Relaxed structures: CuAu(101) on Si-ended Ti3SiC2(0001) (312 MAX structure)

The metal film is strained to fit the substrate, and the learned potential PET-MAD placed it. DFT then relaxed the substrate's upper half and the film's two nearest planes, with the rest of the film rigid.

The substrate's slab alone (48 C, 24 Si and 72 Ti atoms), relaxed in r2SCAN+rVV10:
144
Lattice="-4.5923 -7.9541 0 10.7154 -2.6514 0 0 0 35.7052" pbc="T T F"
Ti 0.001 -8.837 5.5
Ti 3.063 -8.837 5.5
Ti 6.124 -8.837 5.5
Ti -1.53 -6.186 5.5
Ti 1.532 -6.186 5.5
Ti 4.593 -6.186 5.5
Ti 7.655 -6.186 5.5
Ti 0.001 -3.534 5.5
Ti 3.063 -3.534 5.5
Ti 6.124 -3.534 5.5
Ti 9.186 -3.534 5.5
Ti 1.532 -0.883 5.5
C 4.593 -9.721 6.531
C -3.061 -7.069 6.531
C 0.001 -7.069 6.531
C 3.062 -7.069 6.531
C 6.124 -7.069 6.531
C -1.53 -4.418 6.531
C 1.532 -4.418 6.531
C 4.593 -4.418 6.531
C 7.655 -4.418 6.531
C 0.001 -1.767 6.531
C 3.062 -1.767 6.531
C 6.124 -1.767 6.531
Ti -1.53 -7.953 7.865
Ti 1.532 -7.953 7.865
Ti 4.593 -7.953 7.865
Ti -3.061 -5.302 7.865
Ti 0.001 -5.302 7.865
Ti 3.062 -5.302 7.865
Ti 6.124 -5.302 7.865
Ti -1.53 -2.651 7.865
Ti 1.532 -2.651 7.865
Ti 4.593 -2.651 7.865
Ti 7.655 -2.651 7.865
Ti 0.001 0.001 7.865
C 0 -8.837 9.128
C 3.062 -8.837 9.128
C 6.123 -8.837 9.128
C -1.53 -6.186 9.128
C 1.531 -6.186 9.128
C 4.593 -6.186 9.128
C 7.654 -6.186 9.128
C 0 -3.534 9.128
C 3.062 -3.534 9.128
C 6.124 -3.534 9.128
C 9.185 -3.534 9.128
C 1.531 -0.883 9.128
Ti 4.592 -9.721 10.231
Ti -3.061 -7.07 10.231
Ti 0 -7.07 10.231
Ti 3.062 -7.07 10.231
Ti 6.123 -7.07 10.231
Ti -1.531 -4.418 10.231
Ti 1.531 -4.418 10.231
Ti 4.592 -4.418 10.231
Ti 7.654 -4.418 10.231
Ti 0 -1.767 10.231
Ti 3.062 -1.767 10.231
Ti 6.123 -1.767 10.231
Si -1.531 -7.954 12.272
Si 1.531 -7.954 12.272
Si 4.592 -7.954 12.272
Si -3.061 -5.303 12.272
Si 0 -5.303 12.272
Si 3.062 -5.303 12.272
Si 6.123 -5.303 12.272
Si -1.531 -2.651 12.272
Si 1.531 -2.651 12.272
Si 4.592 -2.651 12.272
Si 7.654 -2.651 12.272
Si 0 0 12.272
Ti 4.597 -9.722 14.318
Ti -3.067 -7.068 14.303
Ti -0.003 -7.067 14.302
Ti 3.067 -7.074 14.299
Ti 6.129 -7.072 14.307
Ti -1.53 -4.416 14.306
Ti 1.529 -4.42 14.296
Ti 4.599 -4.421 14.299
Ti 7.663 -4.416 14.308
Ti -0.001 -1.764 14.31
Ti 3.059 -1.766 14.299
Ti 6.13 -1.765 14.3
C 0 -8.833 15.397
C 3.071 -8.839 15.416
C 6.126 -8.836 15.424
C -1.534 -6.183 15.409
C 1.528 -6.188 15.401
C 4.598 -6.188 15.406
C 7.659 -6.184 15.412
C -0.004 -3.535 15.409
C 3.061 -3.534 15.391
C 6.135 -3.532 15.406
C 9.19 -3.53 15.425
C 1.527 -0.882 15.414
Ti 6.125 -10.598 16.713
Ti 1.53 -7.956 16.665
Ti 4.601 -7.958 16.694
Ti -1.543 -7.948 16.674
Ti 7.654 -7.945 16.691
Ti -0.007 -5.299 16.697
Ti 3.059 -5.305 16.657
Ti 6.133 -5.293 16.677
Ti 1.524 -2.664 16.675
Ti -1.521 -2.648 16.702
Ti 4.601 -2.65 16.661
Ti 7.667 -2.642 16.705
C 3.07 -7.08 17.936
C 1.53 -4.436 17.939
C 4.603 -4.4 17.935
C 3.055 -1.787 17.941
C 6.137 -1.742 17.947
C -0.028 -7.077 18
C 6.111 -7.058 17.973
C -3.06 -7.048 17.969
C -1.522 -4.402 17.994
C 7.669 -4.402 17.971
C 0.009 -1.792 17.992
C 4.604 -9.723 18.094
Ti -0.01 -8.874 19.017
Ti 1.548 -6.232 19.025
Ti 4.567 -6.154 19.016
Ti 3.063 -3.539 19.025
Ti 1.539 -0.902 19.041
Ti 3.041 -8.787 19.095
Ti 6.155 -8.777 19.125
Ti -1.57 -6.169 19.075
Ti 7.653 -6.163 19.062
Ti 0.06 -3.554 19.124
Ti 9.209 -3.58 19.117
Ti 6.109 -3.504 19.053
Si 1.364 -8.713 21.08
Si -2.618 -7.317 21.138
Si 1.54 -4.858 21.115
Si 7.565 -7.715 21.248
Si 5.531 -4.833 21.234
Si 7.73 -4.129 21.177
Si 4.414 -2.649 21.24
Si 5.185 -7.224 21.325
Si -1.539 -3.295 21.315
Si 1.965 -2.593 21.257
Si 0.258 -0.907 21.415
Si 2.802 -6.932 21.459

The strained film alone (32 Au and 32 Cu atoms), relaxed in r2SCAN+rVV10:
64
Lattice="-4.5923 -7.9541 0 10.7154 -2.6514 0 0 0 35.7052" pbc="T T F"
Au 5.203 -10.083 23.288
Au 2.531 -9.422 23.273
Au -0.157 -8.755 23.289
Au -2.835 -8.094 23.297
Au 6.162 -5.778 23.287
Au 3.484 -5.115 23.284
Au 0.805 -4.453 23.282
Au -1.875 -3.791 23.283
Cu 7.019 -8.277 23.371
Cu 4.342 -7.615 23.374
Cu 1.67 -6.953 23.368
Cu -1.007 -6.294 23.369
Cu 7.977 -3.971 23.368
Cu 5.304 -3.309 23.375
Cu 2.624 -2.64 23.383
Cu -0.061 -1.978 23.385
Cu 3.949 -9.443 25.598
Cu 1.267 -8.782 25.575
Cu -1.404 -8.119 25.587
Cu -4.096 -7.453 25.591
Cu 7.582 -5.796 25.588
Cu 4.9 -5.133 25.588
Cu 2.223 -4.47 25.585
Au 9.401 -3.978 25.643
Cu -0.455 -3.808 25.586
Au 5.765 -7.617 25.655
Au 3.084 -6.958 25.656
Au 0.407 -6.294 25.656
Au -2.272 -5.632 25.651
Au 6.723 -3.312 25.654
Au 4.044 -2.651 25.654
Au 1.365 -1.985 25.662
Au 5.346 -9.509 27.9
Au 2.667 -8.846 27.9
Au -0.012 -8.183 27.9
Cu 7.163 -7.686 27.9
Au -2.691 -7.52 27.9
Cu 4.484 -7.023 27.9
Cu 1.806 -6.36 27.9
Cu -0.873 -5.697 27.9
Au 6.302 -5.2 27.9
Au 3.623 -4.537 27.9
Au 0.945 -3.875 27.9
Cu 8.12 -3.377 27.9
Au -1.734 -3.212 27.9
Cu 5.441 -2.715 27.9
Cu 2.762 -2.052 27.9
Cu 0.084 -1.389 27.9
Cu 6.787 -9.381 30.116
Cu 4.108 -8.718 30.116
Cu 1.429 -8.055 30.116
Cu -1.25 -7.393 30.116
Au 5.926 -6.896 30.116
Au 3.247 -6.233 30.116
Au 0.568 -5.57 30.116
Cu 7.744 -5.073 30.116
Au -2.111 -4.907 30.116
Cu 5.065 -4.41 30.116
Cu 2.386 -3.747 30.116
Au 9.561 -3.25 30.116
Cu -0.293 -3.084 30.116
Au 6.883 -2.587 30.116
Au 4.204 -1.924 30.116
Au 1.525 -1.261 30.116

The substrate's slab alone (48 C, 24 Si and 72 Ti atoms), relaxed in r2SCAN+rVV10:
144
Lattice="-4.5923 -7.9541 0 10.7154 -2.6514 0 0 0 35.7052" pbc="T T F"
Ti 0.001 -8.837 5.5
Ti 3.063 -8.837 5.5
Ti 6.124 -8.837 5.5
Ti -1.53 -6.186 5.5
Ti 1.532 -6.186 5.5
Ti 4.593 -6.186 5.5
Ti 7.655 -6.186 5.5
Ti 0.001 -3.534 5.5
Ti 3.063 -3.534 5.5
Ti 6.124 -3.534 5.5
Ti 9.186 -3.534 5.5
Ti 1.532 -0.883 5.5
C 4.593 -9.721 6.531
C -3.061 -7.069 6.531
C 0.001 -7.069 6.531
C 3.062 -7.069 6.531
C 6.124 -7.069 6.531
C -1.53 -4.418 6.531
C 1.532 -4.418 6.531
C 4.593 -4.418 6.531
C 7.655 -4.418 6.531
C 0.001 -1.767 6.531
C 3.062 -1.767 6.531
C 6.124 -1.767 6.531
Ti -1.53 -7.953 7.865
Ti 1.532 -7.953 7.865
Ti 4.593 -7.953 7.865
Ti -3.061 -5.302 7.865
Ti 0.001 -5.302 7.865
Ti 3.062 -5.302 7.865
Ti 6.124 -5.302 7.865
Ti -1.53 -2.651 7.865
Ti 1.532 -2.651 7.865
Ti 4.593 -2.651 7.865
Ti 7.655 -2.651 7.865
Ti 0.001 0.001 7.865
C 0 -8.837 9.128
C 3.062 -8.837 9.128
C 6.123 -8.837 9.128
C -1.53 -6.186 9.128
C 1.531 -6.186 9.128
C 4.593 -6.186 9.128
C 7.654 -6.186 9.128
C 0 -3.534 9.128
C 3.062 -3.534 9.128
C 6.124 -3.534 9.128
C 9.185 -3.534 9.128
C 1.531 -0.883 9.128
Ti 4.592 -9.721 10.231
Ti -3.061 -7.07 10.231
Ti 0 -7.07 10.231
Ti 3.062 -7.07 10.231
Ti 6.123 -7.07 10.231
Ti -1.531 -4.418 10.231
Ti 1.531 -4.418 10.231
Ti 4.592 -4.418 10.231
Ti 7.654 -4.418 10.231
Ti 0 -1.767 10.231
Ti 3.062 -1.767 10.231
Ti 6.123 -1.767 10.231
Si -1.531 -7.954 12.272
Si 1.531 -7.954 12.272
Si 4.592 -7.954 12.272
Si -3.061 -5.303 12.272
Si 0 -5.303 12.272
Si 3.062 -5.303 12.272
Si 6.123 -5.303 12.272
Si -1.531 -2.651 12.272
Si 1.531 -2.651 12.272
Si 4.592 -2.651 12.272
Si 7.654 -2.651 12.272
Si 0 0 12.272
Ti 4.592 -9.722 14.297
Ti -3.061 -7.07 14.297
Ti 0 -7.07 14.297
Ti 3.062 -7.07 14.297
Ti 6.123 -7.07 14.297
Ti -1.531 -4.419 14.297
Ti 1.531 -4.419 14.297
Ti 4.592 -4.419 14.297
Ti 7.654 -4.419 14.297
Ti 0 -1.768 14.297
Ti 3.062 -1.768 14.297
Ti 6.123 -1.768 14.297
C 0 -8.838 15.407
C 3.061 -8.838 15.407
C 6.123 -8.838 15.407
C -1.531 -6.186 15.407
C 1.531 -6.186 15.407
C 4.592 -6.186 15.407
C 7.654 -6.186 15.407
C 0 -3.535 15.407
C 3.061 -3.535 15.407
C 6.123 -3.535 15.407
C 9.184 -3.535 15.407
C 1.531 -0.884 15.407
Ti -1.531 -7.954 16.686
Ti 1.531 -7.954 16.686
Ti 4.592 -7.954 16.686
Ti -3.061 -5.303 16.686
Ti 0 -5.303 16.686
Ti 3.062 -5.303 16.686
Ti 6.123 -5.303 16.686
Ti -1.531 -2.651 16.686
Ti 1.531 -2.651 16.686
Ti 4.592 -2.651 16.686
Ti 7.654 -2.651 16.686
Ti 0 0 16.686
C 4.592 -9.721 17.97
C -3.062 -7.07 17.97
C 0 -7.07 17.97
C 3.062 -7.07 17.97
C 6.123 -7.07 17.97
C -1.531 -4.419 17.97
C 1.531 -4.419 17.97
C 4.592 -4.419 17.97
C 7.654 -4.419 17.97
C 0 -1.767 17.97
C 3.062 -1.767 17.97
C 6.123 -1.767 17.97
Ti 0 -8.838 19.074
Ti 3.061 -8.838 19.074
Ti 6.123 -8.838 19.074
Ti -1.531 -6.186 19.074
Ti 1.531 -6.186 19.074
Ti 4.592 -6.186 19.074
Ti 7.654 -6.186 19.074
Ti 0 -3.535 19.074
Ti 3.061 -3.535 19.074
Ti 6.123 -3.535 19.074
Ti 9.184 -3.535 19.074
Ti 1.53 -0.884 19.074
Si 6.121 -10.604 21.218
Si -1.532 -7.952 21.218
Si 1.529 -7.952 21.218
Si 4.591 -7.952 21.218
Si 7.652 -7.952 21.218
Si -0.002 -5.301 21.218
Si 3.06 -5.301 21.218
Si 6.121 -5.301 21.218
Si 9.183 -5.301 21.218
Si 1.529 -2.65 21.218
Si 4.591 -2.65 21.218
Si 7.652 -2.65 21.218

The strained film alone (32 Au and 32 Cu atoms), relaxed in r2SCAN+rVV10:
64
Lattice="-4.5923 -7.9541 0 10.7154 -2.6514 0 0 0 35.7052" pbc="T T F"
Au 4.983 -9.686 23.333
Au 2.304 -9.023 23.333
Au -0.375 -8.36 23.333
Au -3.054 -7.697 23.333
Au 8.618 -6.04 23.333
Au 5.94 -5.378 23.333
Au 3.261 -4.715 23.333
Au 0.582 -4.052 23.333
Cu 6.8 -7.875 23.419
Cu 4.121 -7.212 23.419
Cu 1.442 -6.55 23.419
Cu -1.237 -5.887 23.419
Cu 7.756 -3.567 23.419
Cu 5.077 -2.904 23.419
Cu 2.399 -2.241 23.419
Cu -0.28 -1.578 23.419
Cu 6.384 -9.755 25.634
Cu 3.705 -9.092 25.634
Cu 1.027 -8.43 25.634
Cu -1.652 -7.767 25.634
Cu 7.341 -5.447 25.634
Cu 4.662 -4.784 25.634
Cu 1.983 -4.121 25.634
Cu -0.696 -3.458 25.634
Au 5.524 -7.272 25.703
Au 2.845 -6.609 25.703
Au 0.166 -5.946 25.703
Au -2.513 -5.283 25.703
Au 9.159 -3.626 25.703
Au 6.48 -2.963 25.703
Au 3.801 -2.3 25.703
Au 1.123 -1.638 25.703
Au 5.079 -9.266 27.947
Au 2.4 -8.603 27.947
Au -0.279 -7.941 27.947
Cu 6.896 -7.444 27.947
Au -2.958 -7.278 27.947
Cu 4.217 -6.781 27.947
Cu 1.539 -6.118 27.947
Au 8.714 -5.621 27.947
Cu -1.14 -5.455 27.947
Au 6.035 -4.958 27.947
Au 3.356 -4.295 27.947
Au 0.678 -3.632 27.947
Cu 7.853 -3.135 27.947
Cu 5.174 -2.472 27.947
Cu 2.495 -1.809 27.947
Cu -0.184 -1.147 27.947
Cu 6.52 -9.139 30.163
Cu 3.841 -8.476 30.163
Cu 1.162 -7.813 30.163
Cu -1.517 -7.15 30.163
Au 5.659 -6.653 30.163
Au 2.98 -5.99 30.163
Au 0.301 -5.327 30.163
Cu 7.477 -4.83 30.163
Au -2.378 -4.664 30.163
Cu 4.798 -4.167 30.163
Cu 2.119 -3.504 30.163
Au 9.294 -3.007 30.163
Cu -0.56 -2.842 30.163
Au 6.615 -2.345 30.163
Au 3.937 -1.682 30.163
Au 1.258 -1.019 30.163
